Relaxed surfaces of ThSr2Cu2S5 (C2/m)

Miller indices refer to the conventional cell with roughly a = 13.2 Å, b = 4.0 Å, c = 9.2 Å, beta = 115.5°. A slab's termination, or an adsorbate's site, needn't be the most stable one. Unless it was free, the lattice is the bulk crystal's, which may come from another functional.

A (10-1) slab (6 Cu, 15 S, 6 Sr and 3 Th atoms), relaxed in r2SCAN:
30
Lattice="4.0327 0 0 0 12.5422 0 0 0 28.7763" pbc="T T F"
Cu 0 6.252 8.078
S 0 3.953 8.236
S 2.016 7.235 8.529
S 2.016 11.057 9.799
Th 2.016 4.748 9.903
Sr 0 8.867 10.119
Sr 0 0.547 10.218
S 2.016 2.377 11.375
S 0 5.682 11.701
Cu 0 3.377 12.097
Cu 2.016 10.991 12.102
S 2.016 8.714 12.642
S 0 11.974 13.016
Sr 2.016 5.458 14.218
S 0 3.306 14.388
Th 0 9.578 14.388
Sr 2.016 1.155 14.558
S 0 7.181 15.76
S 2.016 10.441 16.134
Cu 0 3.236 16.68
Cu 2.016 8.164 16.674
S 0 0.931 17.075
S 2.016 4.236 17.401
Sr 0 6.066 18.558
Sr 0 10.288 18.657
Th 2.016 1.865 18.873
S 2.016 8.098 18.977
S 2.016 11.921 20.247
S 0 2.659 20.54
Cu 0 0.361 20.698

A (100) slab (6 Cu, 15 S, 6 Sr and 3 Th atoms), relaxed in r2SCAN:
30
Lattice="4.0327 0 0 0 9.3646 0 0 0 31.5455" pbc="T T F"
S 0 1.6 7.961
S 2.016 5.54 8.276
Sr 0 7.988 8.409
Cu 2.016 1.356 9.131
Th 0 3.891 9.483
S 2.016 8.664 10.26
Cu 2.016 6.352 10.482
S 2.016 2.716 11.054
S 0 5.796 11.542
Sr 0 0.479 12.036
Sr 2.016 5.191 13.68
S 2.016 8.581 13.945
S 0 2.642 14.362
Cu 0 8.147 15.101
Th 2.016 1.274 15.773
S 0 5.956 15.773
Cu 0 3.765 16.445
S 0 9.271 17.183
S 2.016 3.331 17.601
Sr 2.016 6.721 17.866
Sr 0 2.068 19.51
S 0 6.116 20.004
S 2.016 9.196 20.492
Cu 2.016 5.56 21.063
S 2.016 3.249 21.286
Th 0 8.021 22.062
Cu 2.016 1.192 22.415
Sr 0 3.924 23.136
S 2.016 6.372 23.269
S 0 0.948 23.584
